Relaxed structures: BaCrNiAs2

One point defect at a time was put into BaCrNiAs2: Cr vacancy; As vacancy; Ba vacancy. The perfect cell has 25 atoms. Its lattice was held, and the atoms relaxed.

A neutral Cr vacancy in BaCrNiAs2 (I-4m2), 25-atom cell, spin-polarized, relaxed in PBEsol:
{"group": "I-4", "cell": {"a": 8.746, "c": 12.957}, "sites": [["As", "4e", 0, 0, 0.3524], ["As", "8g", 0.099, 0.6974, 0.1452], ["As", "8g", 0.0994, 0.6958, 0.8415], ["Ba", "2a", 0, 0, 0], ["Ba", "8g", 0.0993, 0.6978, 0.5059], ["Cr", "8g", 0.1018, 0.201, 0.248], ["Ni", "2c", 0, 0.5, 0.25], ["Ni", "8g", 0.1026, 0.1924, 0.7516]]}

A neutral Cr vacancy in BaCrNiAs2 (I-4m2), 25-atom cell, spin-polarized, relaxed in r2SCAN (doubtful):
{"group": "I-4", "cell": {"a": 8.931, "c": 13.219}, "sites": [["As", "4e", 0, 0, 0.352], ["As", "8g", 0.0996, 0.6984, 0.1466], ["As", "8g", 0.0997, 0.6965, 0.8434], ["Ba", "2a", 0, 0, 0], ["Ba", "8g", 0.0993, 0.6971, 0.5067], ["Cr", "8g", 0.1022, 0.2005, 0.2479], ["Ni", "2c", 0, 0.5, 0.25], ["Ni", "8g", 0.1012, 0.1944, 0.751]]}

A neutral As vacancy in BaCrNiAs2 (I-4m2), 25-atom cell, spin-polarized, relaxed in PBEsol:
24
Lattice="3.9114 7.8227 0 7.8227 -3.9114 0 -1.9557 5.867 -6.4783" pbc="T T T"
Ba 5.902 1.983 -6.419
Ba 5.832 5.84 -6.419
As 7.823 7.823 -4.659
As 0.006 3.887 -4.592
As 3.92 3.898 -4.562
As 7.814 3.925 -4.562
As 3.905 7.847 -4.592
Ni 5.869 -0.016 -3.273
Ni 1.963 3.867 -3.294
Ni 5.865 7.839 -3.273
Ni 1.949 7.867 -3.294
Cr 3.911 9.778 -3.253
Cr 3.945 1.931 -3.239
Ni 5.867 3.911 -3.225
Cr 7.789 5.892 -3.239
Cr 8.053 1.939 -3.138
Cr 3.682 5.884 -3.138
As 5.926 1.935 -1.919
As 1.952 1.976 -1.908
As 9.782 5.847 -1.908
As 5.808 5.888 -1.919
Ba 3.911 0 0
Ba 3.913 3.886 -0.014
Ba 7.821 3.936 -0.014

A neutral As vacancy in BaCrNiAs2 (I-4m2), 25-atom cell, spin-polarized, relaxed in r2SCAN (doubtful):
24
Lattice="3.9942 7.9883 0 7.9883 -3.9942 0 -1.9971 5.9912 -6.6095" pbc="T T T"
Ba 2.03 9.948 -6.599
Ba 5.959 10.022 -6.599
Ba 6.04 2.039 -6.525
Ba 5.943 5.949 -6.525
As 7.988 7.988 -4.791
As 0.015 3.979 -4.671
As 4.009 3.996 -4.653
As 7.974 3.992 -4.653
As 3.979 8.004 -4.671
Ni 2.016 3.844 -3.434
Ni 1.978 8.139 -3.434
Ni 5.989 -0.023 -3.344
Cr 4.054 1.96 -3.306
Ni 5.991 3.994 -3.279
Cr 7.929 6.028 -3.306
Ni 5.993 8.011 -3.344
Cr 3.994 9.985 -3.278
Cr 8.205 1.979 -3.221
Cr 3.778 6.009 -3.221
As 2.015 2.023 -1.933
As 6.087 1.969 -1.941
As 5.896 6.02 -1.941
As 9.968 5.965 -1.933
Ba 3.994 0 -0.004

A neutral Ba vacancy in BaCrNiAs2 (I-4m2), 25-atom cell, spin-polarized, relaxed in PBEsol:
{"group": "I-4", "cell": {"a": 8.746, "c": 12.957}, "sites": [["As", "4e", 0, 0, 0.3564], ["As", "8g", 0.098, 0.6997, 0.8525], ["As", "8g", 0.1011, 0.7, 0.1482], ["Ba", "8g", 0.1195, 0.6927, 0.4993], ["Cr", "2d", 0, 0.5, 0.75], ["Cr", "8g", 0.0988, 0.1982, 0.2499], ["Ni", "2c", 0, 0.5, 0.25], ["Ni", "8g", 0.1001, 0.2, 0.7478]]}

A neutral Ba vacancy in BaCrNiAs2 (I-4m2), 25-atom cell, spin-polarized, relaxed in r2SCAN (doubtful):
{"group": "I-4", "cell": {"a": 8.931, "c": 13.219}, "sites": [["As", "4e", 0, 0, 0.3556], ["As", "8g", 0.0986, 0.6988, 0.8512], ["As", "8g", 0.1019, 0.6989, 0.1494], ["Ba", "8g", 0.1232, 0.6919, 0.4996], ["Cr", "2d", 0, 0.5, 0.75], ["Cr", "8g", 0.0982, 0.1978, 0.2494], ["Ni", "2c", 0, 0.5, 0.25], ["Ni", "8g", 0.0998, 0.2001, 0.7483]]}
